Relaxed structures: P4/nmm LaCuOSe(102) on F-43m InP(110)

1 cell of LaCuOSe(102) on 2 of InP(110), with [010] along [1-10]; the film is strained by +3.0% and −1.2% in the plane and −0.6% along its normal. The learned potential PET-MAD placed the film on the substrate, for up to three pairs of terminations. DFT then relaxed up to 6 Å on each side of the interface, with the rest of the substrate held and the rest of the film rigid, and the same atoms of each slab alone.

The interface (14 Cu, 22 In, 14 La, 14 O, 22 P and 14 Se atoms), relaxed in r2SCAN+rVV10:
100
Lattice="4.162 0 0 0 11.772 0 0 0 56" pbc="T T F"
P 2.079 4.235 6.943
P 2.079 10.121 6.943
In 4.16 5.468 7.604
In 4.16 11.354 7.604
In 2.084 2.93 9.163
In 2.084 8.816 9.163
P 0.002 1.466 9.263
P 0.002 7.352 9.263
P 2.082 4.383 11.297
P 2.082 10.269 11.297
In 0.002 5.865 11.357
In 0.002 11.752 11.357
P 0 1.472 13.403
In 2.081 2.943 13.403
P 0 7.358 13.403
In 2.081 8.829 13.403
In 0 0 15.484
P 2.081 4.415 15.484
In 0 5.886 15.484
P 2.081 10.3 15.484
P 0 1.472 17.565
In 2.081 2.943 17.565
P 0 7.358 17.565
In 2.081 8.829 17.565
In 0 0 19.646
P 2.081 4.415 19.646
In 0 5.886 19.646
P 2.081 10.3 19.646
P 0 1.472 21.727
In 2.081 2.943 21.727
P 0 7.358 21.727
In 2.081 8.829 21.727
In 4.16 0.032 23.823
P 2.08 4.358 23.84
In 4.161 5.843 23.79
P 2.079 10.349 23.776
P 4.159 7.419 25.786
In 2.078 8.851 25.817
P 4.158 1.44 25.989
In 2.077 2.944 25.996
In 4.154 5.811 27.727
In 4.159 11.484 27.85
P 2.073 4.429 28.013
P 2.078 9.985 28.083
O 4.152 6.627 29.797
Cu 4.146 0.892 30.464
Se 4.154 3.238 30.57
La 4.151 8.879 30.564
La 2.071 5.686 30.742
Se 2.065 11.618 31.036
O 2.07 7.971 31.349
Cu 2.073 2.32 31.646
O 4.15 9.35 32.877
Cu 4.15 3.446 32.999
Se 4.149 5.906 33.4
La 4.149 11.622 33.631
La 2.069 8.475 33.715
Se 2.069 2.436 34.086
Cu 2.068 4.901 34.429
O 2.068 10.708 34.428
O 4.15 0.321 35.924
Cu 4.15 6.213 35.924
Se 4.149 8.645 36.408
La 4.151 2.573 36.56
La 2.068 11.22 36.746
Se 2.068 5.154 36.903
O 2.07 1.704 37.381
Cu 2.068 7.588 37.386
O 4.15 3.033 38.876
Cu 4.15 8.925 38.876
Se 4.149 11.356 39.36
La 4.151 5.285 39.512
La 2.068 2.16 39.698
Se 2.068 7.865 39.855
O 2.07 4.415 40.333
Cu 2.068 10.299 40.338
O 4.15 5.744 41.828
Cu 4.15 11.636 41.828
Se 4.149 2.296 42.312
La 4.151 7.996 42.464
La 2.068 4.871 42.65
Se 2.068 10.577 42.806
Cu 2.068 1.239 43.29
O 2.07 7.127 43.285
Cu 4.157 2.658 44.791
O 4.15 8.522 44.764
Se 4.152 5.082 45.245
La 4.15 10.799 45.333
La 2.067 7.641 45.576
Se 2.074 1.614 45.738
O 2.069 9.937 46.178
Cu 2.074 4.063 46.299
Cu 4.147 5.277 47.711
O 4.15 11.274 47.68
La 4.143 1.745 48.366
Se 4.146 7.83 48.377
La 2.066 10.429 48.42
Cu 2.066 6.602 48.611
Se 2.062 4.22 48.754
O 2.071 0.857 49.081

The strained slab of P4/nmm LaCuOSe(102) alone (14 Cu, 14 La, 14 O and 14 Se atoms), relaxed in r2SCAN+rVV10:
56
Lattice="4.162 0 0 0 11.772 0 0 0 32" pbc="T T F"
O 4.149 6.638 6.487
Se 4.148 3.25 6.819
Cu 4.149 0.88 7.001
La 2.067 5.736 7.21
La 4.149 8.835 7.165
Se 2.068 11.432 7.228
Cu 2.068 2.226 7.883
O 2.067 7.98 7.892
Cu 4.152 3.431 9.261
O 4.149 9.311 9.409
Se 4.149 5.885 9.855
La 4.149 11.62 10.011
La 2.068 8.447 10.251
Se 2.07 2.413 10.359
Cu 2.068 4.834 10.807
O 2.068 10.73 10.833
O 4.149 0.352 12.314
Cu 4.15 6.244 12.315
Se 4.149 8.676 12.798
La 4.151 2.604 12.95
La 2.067 11.251 13.136
Se 2.068 5.185 13.293
O 2.069 1.735 13.771
Cu 2.068 7.619 13.776
O 4.149 3.064 15.266
Cu 4.15 8.956 15.267
Se 4.149 11.387 15.75
La 4.151 5.316 15.902
La 2.067 2.191 16.088
Se 2.068 7.896 16.245
O 2.069 4.447 16.723
Cu 2.068 10.33 16.728
O 4.149 5.775 18.218
Cu 4.15 11.667 18.218
Se 4.149 2.327 18.702
La 4.151 8.027 18.854
La 2.067 4.902 19.04
Se 2.068 10.608 19.197
Cu 2.068 1.27 19.68
O 2.069 7.158 19.675
Cu 4.157 2.689 21.181
O 4.149 8.553 21.154
Se 4.151 5.113 21.635
La 4.149 10.83 21.724
La 2.067 7.672 21.966
Se 2.073 1.645 22.128
O 2.068 9.967 22.568
Cu 2.073 4.094 22.689
Cu 4.146 5.308 24.101
O 4.149 11.305 24.07
La 4.143 1.776 24.756
Se 4.145 7.861 24.767
La 2.066 10.46 24.81
Cu 2.066 6.633 25.001
Se 2.062 4.251 25.144
O 2.071 0.887 25.471
